Relaxed structures: Fm-3m Na2Se(110) on I-42d CuInSe2(110)

3 cells of Na2Se(110) on 2 of CuInSe2(110), with [1-1-2] along [1-10]; the film is strained by −0.5% and −0.8% in the plane and +0.5% along its normal. The learned potential PET-MAD placed the film on the substrate, for up to three pairs of terminations. DFT then relaxed up to 6 Å on each side of the interface, with the rest of the substrate held and the rest of the film rigid, and the same atoms of each slab alone.

The interface (22 Cu, 22 In, 48 Na and 68 Se atoms), relaxed in r2SCAN+rVV10:
160
Lattice="4.7131 6.689 0 -9.4933 6.689 0 0 0 53.76" pbc="T T F"
Se -6.941 7.616 6.942
Se 0.162 7.616 6.942
Se -2.388 4.078 7.109
Se -4.778 10.767 7.109
In -9.012 6.515 7.814
In -1.908 6.515 7.814
Cu -6.826 9.763 7.83
Cu 0.277 9.763 7.83
Cu -6.184 6.815 9.051
Cu 0.919 6.815 9.051
Se -5.91 4.343 9.154
Se 1.193 4.343 9.154
In -1.187 3.265 9.256
In -3.577 9.954 9.256
Se -3.761 7.378 9.386
Se 3.342 7.378 9.386
Se -7.209 7.451 11.155
Se -0.106 7.451 11.155
In -4.744 3.377 11.278
In 2.359 3.377 11.278
Cu -2.399 6.683 11.262
Cu 4.705 6.683 11.262
Se -2.302 4.273 11.413
Se -4.692 10.962 11.413
Se -1.115 0.937 13.203
Se -3.506 7.626 13.203
Cu -1.195 3.345 13.327
In -5.942 6.689 13.327
In 1.161 6.689 13.327
Cu -3.585 10.034 13.327
Se 1.099 4.08 13.45
Se -1.291 10.769 13.45
Se -2.453 4.08 15.249
Se -4.843 10.769 15.249
In 0 0 15.372
Cu -4.747 3.344 15.372
Cu 2.357 3.344 15.372
In -2.39 6.689 15.372
Se -7.057 7.626 15.496
Se 0.046 7.626 15.496
Se -5.862 4.282 17.294
Se 1.241 4.282 17.294
In -1.195 3.345 17.418
Cu -5.942 6.689 17.418
Cu 1.161 6.689 17.418
In -3.585 10.034 17.418
Se -3.648 7.424 17.541
Se 3.455 7.424 17.541
Se -7.199 7.424 19.34
Se -0.096 7.424 19.34
Cu 0 0 19.464
In -4.747 3.344 19.464
In 2.357 3.344 19.464
Cu -2.39 6.689 19.464
Se -2.31 4.282 19.587
Se -4.701 10.971 19.587
Se -1.115 0.937 21.386
Se -3.506 7.626 21.386
Cu -1.195 3.345 21.509
In -5.942 6.689 21.509
In 1.161 6.689 21.509
Cu -3.585 10.034 21.509
Se 1.099 4.08 21.633
Se -1.291 10.769 21.633
Se -4.993 10.814 23.285
Se -2.396 4.034 23.419
Cu -4.673 3.294 23.502
In -2.375 6.627 23.528
In 4.668 6.712 23.573
Cu 2.228 3.366 23.667
Se -7.108 7.646 23.687
Se 0.063 7.585 23.722
In -3.494 9.975 25.192
Se -5.861 4.342 25.321
In -1.191 3.346 25.648
Se -3.78 7.43 25.59
Se 1.267 4.291 25.683
Cu -6.227 6.719 25.739
Cu 1.043 6.702 25.779
Se 3.435 7.424 25.783
Cu -8.827 6.645 26.88
Cu -2.083 6.611 27
Se -4.341 10.981 27.391
Se -2.608 4.351 27.544
In -0.338 10.029 27.569
In -6.74 10.055 27.686
Se -0.059 7.446 27.775
Se -6.913 7.472 27.921
Na -3.815 9.032 29.782
Na -3.619 12.283 29.925
Se -1.202 10.592 30.001
Na -3.374 5.48 30.148
Na 0.724 5.648 30.072
Na 1.358 8.851 30.136
Na 0.914 2.135 30.217
Se -6.38 10.703 30.239
Se -1.194 3.791 30.667
Se -3.688 7.334 32.388
Na -1.285 8.911 32.448
Na -5.968 5.565 32.498
Se -8.39 7.08 32.515
Na -6.113 8.89 32.526
Na 3.353 5.582 32.575
Se 1.036 7.251 32.575
Na -1.3 5.6 32.709
Na -1.263 2.101 32.764
Na 1.071 2.203 34.958
Se -1.302 3.875 34.958
Na -3.676 5.547 34.958
Na 1.06 5.547 34.958
Na -3.687 8.892 34.958
Na 1.049 8.892 34.958
Se -6.06 10.564 34.958
Se -1.325 10.564 34.958
Na -3.698 12.236 34.958
Na -1.297 2.203 37.351
Na -6.043 5.547 37.351
Na -1.308 5.547 37.351
Na 3.428 5.547 37.351
Se -8.417 7.219 37.351
Se -3.681 7.219 37.351
Se 1.054 7.219 37.351
Na -6.054 8.892 37.351
Na -1.319 8.892 37.351
Na 1.071 2.203 39.744
Se -1.302 3.875 39.744
Na -3.676 5.547 39.744
Na 1.06 5.547 39.744
Na -3.687 8.892 39.744
Na 1.049 8.892 39.744
Se -6.06 10.564 39.744
Se -1.325 10.564 39.744
Na -3.698 12.236 39.744
Na -1.297 2.203 42.138
Na -6.043 5.547 42.138
Na -1.308 5.547 42.138
Na 3.428 5.547 42.138
Se -8.417 7.219 42.138
Se -3.681 7.219 42.138
Se 1.054 7.219 42.138
Na -6.054 8.892 42.138
Na -1.319 8.892 42.138
Na 1.068 2.179 44.511
Na -3.676 5.562 44.509
Na 1.059 5.562 44.509
Na -3.689 8.868 44.511
Na 1.046 8.868 44.511
Na -3.699 12.251 44.509
Se -1.304 3.874 44.593
Se -6.062 10.563 44.593
Se -1.327 10.563 44.593
Na -1.296 2.066 46.849
Na -6.054 8.755 46.849
Na -1.318 8.755 46.849
Na -6.049 5.671 46.855
Na -1.314 5.671 46.855
Na 3.422 5.671 46.855
Se -8.421 7.215 46.853
Se -3.686 7.215 46.853
Se 1.05 7.215 46.853

The strained slab of Fm-3m Na2Se(110) alone (48 Na and 24 Se atoms), relaxed in r2SCAN+rVV10:
72
Lattice="4.7131 6.689 0 -9.4933 6.689 0 0 0 30.24" pbc="T T F"
Na 1.073 2.335 6.805
Se -1.295 3.878 6.795
Na -3.664 5.421 6.804
Na 1.072 5.421 6.802
Na -3.684 9.023 6.802
Na 1.051 9.023 6.801
Se -6.053 10.566 6.796
Se -1.318 10.567 6.796
Na -3.687 12.11 6.802
Na -1.289 2.221 9.138
Na -6.04 5.537 9.139
Na -1.304 5.537 9.138
Na 3.43 5.537 9.138
Se -8.411 7.223 9.09
Se -3.675 7.222 9.089
Se 1.06 7.223 9.089
Na -6.046 8.907 9.139
Na -1.311 8.909 9.139
Na 1.074 2.205 11.529
Se -1.299 3.877 11.529
Na -3.672 5.55 11.529
Na 1.063 5.55 11.529
Na -3.683 8.894 11.529
Na 1.052 8.894 11.529
Se -6.057 10.566 11.529
Se -1.321 10.566 11.529
Na -3.695 12.239 11.529
Na -1.293 2.205 13.922
Na -6.04 5.55 13.922
Na -1.304 5.55 13.922
Na 3.431 5.55 13.922
Se -8.413 7.222 13.922
Se -3.678 7.222 13.922
Se 1.058 7.222 13.922
Na -6.051 8.894 13.922
Na -1.316 8.894 13.922
Na 1.074 2.205 16.316
Se -1.299 3.877 16.316
Na -3.672 5.55 16.316
Na 1.063 5.55 16.316
Na -3.683 8.894 16.316
Na 1.052 8.894 16.316
Se -6.057 10.566 16.316
Se -1.321 10.566 16.316
Na -3.695 12.239 16.316
Na -1.293 2.205 18.709
Na -6.04 5.55 18.709
Na -1.304 5.55 18.709
Na 3.431 5.55 18.709
Se -8.413 7.222 18.709
Se -3.678 7.222 18.709
Se 1.058 7.222 18.709
Na -6.051 8.894 18.709
Na -1.316 8.894 18.709
Na 1.072 2.182 21.083
Na -3.673 5.565 21.081
Na 1.063 5.565 21.081
Na -3.686 8.871 21.083
Na 1.049 8.871 21.083
Na -3.695 12.254 21.081
Se -1.301 3.876 21.164
Se -6.059 10.565 21.164
Se -1.323 10.565 21.164
Na -1.292 2.068 23.42
Na -6.046 5.673 23.426
Na -1.31 5.673 23.426
Na 3.425 5.673 23.426
Se -8.418 7.218 23.425
Se -3.682 7.218 23.425
Se 1.053 7.218 23.425
Na -6.05 8.757 23.42
Na -1.315 8.757 23.42
